Relaxed structures from a DFT study of the gas-phase ligand exchange IrF6 + Al(CH3)3 → Ir(CH3)F5 + Al(CH3)2F

They can include metastable forms and fragments. Learned potentials proposed many of the starting structures.

A free molecule (1 C, 5 F, 3 H and 1 Ir atoms, quartet), relaxed in ωB97X-D3(BJ):
10
pbc="F F F"
Ir 0.545 -0.514 -0.037
C -0.945 0.903 -0.002
H -1.866 0.411 -0.339
H -1.035 1.264 1.029
H -0.636 1.705 -0.686
F -0.444 -1.56 -1.178
F 1.891 -1.853 0.255
F -0.349 -1.242 1.406
F 1.347 0.256 -1.501
F 1.492 0.63 1.054

The products' complex (1 Al, 3 C, 6 F, 9 H and 1 Ir atoms, quartet), relaxed in ωB97X-D3(BJ):
20
pbc="F F F"
Ir -1.287 -1.376 0.228
F -0.378 -2.337 1.489
F 2.428 -0.059 0.873
F -2.9 -1.557 1.158
F 0.445 -1.058 -0.695
F -0.365 0.474 1.091
F -2.074 -0.297 -1.025
Al 1.094 0.562 0.096
C 1.511 2.653 1.665
H 1.374 2.035 2.555
H 2.526 2.863 1.32
H 0.687 3.28 1.318
C 1.101 1.789 -1.405
H 0.144 2.332 -1.473
H 1.23 1.232 -2.348
H 1.908 2.535 -1.345
C -1.792 -3.068 -0.757
H -0.9 -3.426 -1.289
H -2.599 -2.794 -1.45
H -2.153 -3.784 -0.008

An intermediate (1 Al, 3 C, 6 F, 9 H and 1 Ir atoms, quartet), relaxed in ωB97X-D3(BJ):
20
pbc="F F F"
Ir -0.016 0.062 -2.053
F -0.533 -0.624 -0.244
F 0.627 0.701 -3.665
F -0.397 1.75 -1.462
F -1.659 -0.103 -2.887
F 1.682 0.182 -0.995
F 0.454 -1.657 -2.467
Al 1.083 -0.429 0.681
C 0.91 1.103 1.845
H 1.888 1.435 2.233
H 0.451 1.957 1.322
H 0.278 0.871 2.719
C 1.827 -2.187 0.971
H 1.745 -2.816 0.07
H 2.895 -2.135 1.244
H 1.312 -2.715 1.792
C -3.138 1.152 0.224
H -3.307 0.96 -0.837
H -2.531 2.005 0.533
H -3.572 0.489 0.975

The reactants' complex (1 Al, 3 C, 6 F, 9 H and 1 Ir atoms, quartet), relaxed in ωB97X-D3(BJ):
20
pbc="F F F"
Ir -0.58 -0.216 -2.526
F 0.764 0.175 -3.776
F -1.764 -0.55 -3.897
F -1.035 1.565 -2.418
F -1.927 -0.595 -1.228
F -0.019 -1.962 -2.432
F 0.724 0.167 -1.002
Al 0.627 -0.112 0.756
C -1.18 1.304 1.141
H -1.822 0.661 0.525
H -1.247 1.239 2.231
H -0.801 2.233 0.705
C 1.967 1.014 1.6
H 2.958 0.544 1.468
H 2.017 2.021 1.158
H 1.792 1.118 2.683
C -0.027 -1.875 1.189
H -0.915 -2.136 0.593
H -0.283 -1.966 2.258
H 0.752 -2.627 0.971
